Relaxed surfaces of Hg3Mo8Se16 (R-3m)

Miller indices refer to the conventional cell with roughly a = 6.6 Å, c = 47.9 Å. A slab's termination, or an adsorbate's site, needn't be the most stable one. Unless it was free, the lattice is the bulk crystal's, which may come from another functional.

A (0001) slab (Hg3Mo8Se16), relaxed in r2SCAN+rVV10:
27
Lattice="6.6019 0 0 -3.301 5.7174 0 0 0 27.3166" pbc="T T F"
Se 0 0 7.295
Se 3.301 0 7.296
Se -1.651 2.859 7.296
Se 1.651 2.859 7.296
Mo 1.652 0.954 8.953
Mo 4.95 0.954 8.953
Mo 0 3.812 8.952
Mo 3.301 3.81 8.953
Se 0 0 10.61
Se -1.65 2.859 10.615
Se 1.65 2.859 10.615
Se 0 5.716 10.615
Hg 1.65 0.953 13.658
Hg 4.951 0.953 13.658
Hg 3.301 3.812 13.658
Se 0 1.907 16.701
Se 3.301 1.906 16.707
Se -1.65 4.764 16.701
Se 1.65 4.764 16.701
Mo 1.649 0.952 18.364
Mo 4.953 0.952 18.364
Mo 0 3.812 18.365
Mo 3.301 3.813 18.364
Se 0 1.905 20.021
Se 3.301 1.906 20.021
Se -1.651 4.765 20.021
Se 1.651 4.765 20.021
